Relaxed structures from a DFT study of Mo on Zr's site in ZrO2 (P21/c)

They can include metastable forms, forms that only their symmetry keeps from distorting, and reference structures, such as a clean host or a free molecule. Many lattices were held, and may come from another functional. Learned potentials proposed many of the starting structures, and made any amorphous part.

A supercell with the defect (1 Mo, 96 O and 47 Zr atoms, charge +2), relaxed in r2SCAN:
144
Lattice="-4.2917 -10.4497 -5.2508 4.2917 -10.4497 5.2508 -11.1685 5.2249 5.2802" pbc="T T T"
Zr -3.378 -10.224 -3.709
O -4.956 -9.093 -2.729
O -4.481 -11.788 -2.504
O -4.467 -6.537 -2.501
O -2.599 -14.779 -1.834
O -7.771 -9.543 -1.834
O -2.615 -9.55 -1.815
O -2.615 -4.31 -1.848
Zr -6.062 -10.674 -1.516
Zr -6.072 -5.439 -1.498
Zr -3.808 -13.284 -1.106
Zr -8.975 -8.061 -1.092
Zr -3.836 -8.061 -1.087
O -2.098 -17.4 -0.798
O -7.266 -12.154 -0.774
O -2.071 -12.181 -0.796
O -12.419 -6.93 -0.766
O -7.268 -6.932 -0.767
O -2.114 -6.924 -0.79
O -0.224 -3.955 -0.173
O -0.235 -19.634 -0.105
O -5.378 -14.403 -0.115
O -0.12 -14.402 -0.089
O -10.562 -9.182 -0.107
O -5.398 -9.185 -0.108
O -0.246 -9.181 -0.11
O -5.392 -3.951 -0.1
O -10.551 -3.944 -0.099
O -4.906 -11.728 0.12
O -10.076 -6.492 0.136
O -4.927 -6.501 0.146
O -3.022 -13.979 0.79
O -8.213 -8.743 0.809
O -3.052 -8.736 0.796
O -13.361 -3.489 0.837
O -8.203 -3.517 0.811
O -3.036 -3.523 0.786
Zr -1.348 -18.069 1.114
Zr -6.483 -12.841 1.115
Zr -1.333 -12.844 1.112
Zr -11.641 -7.619 1.127
Zr -6.501 -7.625 1.126
Zr -1.351 -7.608 1.117
Zr -11.639 -2.387 1.119
Zr -6.495 -2.393 1.118
Zr -1.335 -2.394 1.103
Zr -4.246 -15.459 1.527
Zr -9.408 -10.241 1.534
Zr -4.249 -10.239 1.52
Zr 0.848 -10.206 1.499
Zr -9.406 -5.001 1.535
Zr -4.252 -5 1.539
Zr 0.911 -5.011 1.515
Zr -4.254 0.216 1.532
Zr 0.889 -15.487 1.558
O -7.694 -11.347 1.849
O -2.521 -11.35 1.834
O -2.549 -6.129 1.849
O -7.707 -0.888 1.833
O -2.54 -0.913 1.837
O -2.539 -16.587 1.85
O -7.713 -6.15 1.885
O -12.826 -6.11 1.86
O -5.824 -14.34 2.517
O -0.668 -14.326 2.517
O -10.978 -9.107 2.535
O -5.816 -9.114 2.517
O -0.663 -9.11 2.501
O -10.965 -3.865 2.536
O -5.836 -3.888 2.531
O -0.652 -3.886 2.493
O -5.836 1.338 2.517
O -5.347 -11.793 2.75
O -0.171 -11.781 2.741
O -5.353 -17.017 2.753
O -10.503 -11.792 2.773
O -10.486 -6.572 2.774
O -5.36 -6.555 2.808
O -0.199 -6.569 2.751
O -10.522 -1.294 2.765
O -5.37 -1.34 2.761
O -3.482 -14.773 3.427
O 1.693 -9.583 3.364
O -3.474 -9.548 3.421
O -3.472 -4.305 3.422
O -8.712 0.889 3.419
O -8.647 -14.783 3.451
O -8.641 -9.545 3.454
O -8.641 -4.344 3.45
Zr -6.907 -15.891 3.749
Zr -6.924 -10.664 3.737
Zr -1.767 -10.677 3.743
Zr -6.928 -5.42 3.74
Zr -1.768 -5.441 3.739
Zr -6.942 -0.215 3.738
Zr -12.068 -10.673 3.76
Zr -12.076 -5.442 3.756
Zr -12.106 -0.236 3.768
Zr 0.484 -8.064 4.146
Zr -9.834 -8.047 4.139
Zr -9.83 -13.267 4.183
Zr -4.681 -13.28 4.154
Zr 0.471 -13.273 4.16
Zr -4.672 -8.08 4.152
Zr -9.842 -2.82 4.169
Zr -4.677 -2.827 4.166
Zr -9.82 2.419 4.183
O 2.197 -12.151 4.44
O -8.121 -12.161 4.476
O -2.968 -12.163 4.467
O -3.004 -6.903 4.49
O -8.131 -1.72 4.475
O -8.053 -7.003 4.553
O -1.096 -9.178 5.131
O -6.288 -9.146 5.149
O -6.229 -3.998 5.162
O -10.94 -11.727 5.411
O -5.779 -11.708 5.374
O -0.626 -11.725 5.378
O -10.888 -6.501 5.402
O -0.624 -6.507 5.372
O -10.936 -1.285 5.404
O -5.797 -1.281 5.389
O -10.921 3.962 5.402
O -5.897 -6.587 5.513
O -3.904 -8.752 6.037
O 1.257 -8.764 6.023
O -9.045 -3.566 6.05
O -8.887 -8.665 6.118
O -3.907 -3.512 6.069
O -9.067 1.719 6.069
Mo -7.386 -7.577 6.396
Zr -2.196 -7.616 6.363
Zr -7.355 -2.4 6.381
Zr -5.111 -10.223 6.755
Zr -5.094 -4.99 6.823
O -8.48 -6.249 7.03
O -8.546 -11.313 7.091
O -3.422 -6.145 7.117
O -8.552 -0.917 7.114
O -6.751 -8.943 7.634
O -6.695 -3.89 7.792
O -6.265 -6.565 8.003
Zr -7.762 -5.414 9.061
